Relaxed surfaces of Se18TeBi23MnThPb2S3 (P1)

Miller indices refer to the conventional cell with roughly a = 11.2 Å, b = 11.2 Å, c = 15.2 Å, alpha = 90.1°, beta = 68.3°, gamma = 120.1°. A slab's termination, or an adsorbate's site, needn't be the most stable one. Unless it was free, the lattice is the bulk crystal's, which may come from another functional.

A (001) slab (23 Bi, 1 Mn, 2 Pb, 3 S, 18 Se, 1 Te and 1 Th atoms, net moment 4.9 μB), relaxed in r2SCAN+rVV10 with the first 21 atoms held:
49
Lattice="11.1885 0 0 -5.5762 9.6845 0 0 0 26.8433" pbc="T T F"
Se 4.779 0.926 12.171
Se 8.068 3.65 12.187
Se 4.07 5.112 12.181
Se 0.063 6.434 12.151
Se 0.788 2.153 12.298
Se -4.079 7.949 12.311
Se 3.396 9.248 12.289
Bi 7.377 1.372 13.715
Bi 3.207 2.664 13.714
Bi -0.694 4.089 13.671
Bi 6.389 5.619 13.708
Bi 2.444 6.96 13.657
Bi -1.648 8.318 13.687
Mn 0.027 0.018 13.8
Se 2.337 0.433 15.431
Se 9.709 1.671 15.422
Se 4.921 7.472 15.477
Se 5.584 3.213 15.571
Se 1.584 4.716 15.616
Se -2.256 6.035 15.619
Se 0.811 8.69 15.605
Bi 7.257 1.381 7.912
Bi 3.233 2.729 7.913
Bi -0.773 4.153 7.934
Bi 6.43 5.547 7.909
Bi 2.449 6.888 7.927
Bi -1.535 8.317 7.937
Te 0.037 0 8.187
Bi 5.637 3.225 9.661
Bi 1.641 4.589 9.695
Bi -2.362 6.006 9.695
Bi 0.867 8.761 9.694
Bi 2.508 0.474 9.786
Bi 9.579 1.901 9.772
Bi 4.816 7.304 9.761
Bi 4.824 0.972 17.522
Pb 8.086 3.649 17.537
Bi 4.136 5.075 17.508
Th 0.021 6.472 17.509
Pb 0.856 2.345 17.593
Bi -4.037 7.864 17.556
Bi 3.25 9.199 17.563
S -0.704 4.278 18.839
S 2.468 6.898 18.758
S -1.614 8.35 18.761
Se 7.17 1.189 19.04
Se 3.42 2.844 19.05
Se 6.406 5.619 19.02
Se 5.561 9.579 19.082

A (001) slab (23 Bi, 1 Mn, 2 Pb, 3 S, 18 Se, 1 Te and 1 Th atoms, net moment 4.9 μB), relaxed in r2SCAN+rVV10 with the first 18 atoms held:
49
Lattice="11.1885 0 0 -5.5762 9.6845 0 0 0 26.9232" pbc="T T F"
Se 5.584 3.213 11.23
Se 1.584 4.716 11.275
Se -2.256 6.035 11.278
Se 0.811 8.69 11.264
Bi 4.802 0.965 13.092
Pb 8.105 3.652 13.118
Bi 4.116 5.076 13.086
Th 0.033 6.468 13.136
Bi -4.005 7.845 13.125
Bi 3.242 9.215 13.13
Pb 0.843 2.351 13.165
S 2.461 6.913 14.418
S -1.595 8.325 14.423
S -0.694 4.281 14.525
Se 7.171 1.235 14.636
Se 6.417 5.594 14.624
Se 3.366 2.831 14.654
Se 5.575 9.592 14.692
Se 4.78 0.938 7.832
Se 8.052 3.671 7.844
Se 4.073 5.096 7.836
Se 0.071 6.422 7.808
Se 0.781 2.149 7.967
Se -4.108 7.972 8.005
Se 3.388 9.256 7.953
Bi 7.345 1.372 9.316
Bi 3.206 2.694 9.312
Bi -0.699 4.092 9.27
Bi 6.406 5.601 9.315
Bi 2.444 6.955 9.251
Bi -1.663 8.344 9.299
Mn -0.008 0.045 9.439
Se 2.379 0.425 11.181
Se 9.7 1.658 11.156
Se 4.906 7.445 11.244
Bi 2.423 0.461 17.046
Bi 9.625 1.822 17.061
Bi 1.657 4.628 17.088
Bi -2.326 6.011 17.087
Bi 4.846 7.363 17.097
Bi 0.848 8.698 17.076
Te 5.664 3.224 17.404
Bi 0.835 2.303 18.841
Bi 4.812 0.823 18.871
Bi 8.135 3.718 18.905
Bi 4 5.089 18.941
Bi 0.041 6.416 18.933
Bi -3.947 7.856 18.868
Bi 3.223 9.224 18.866
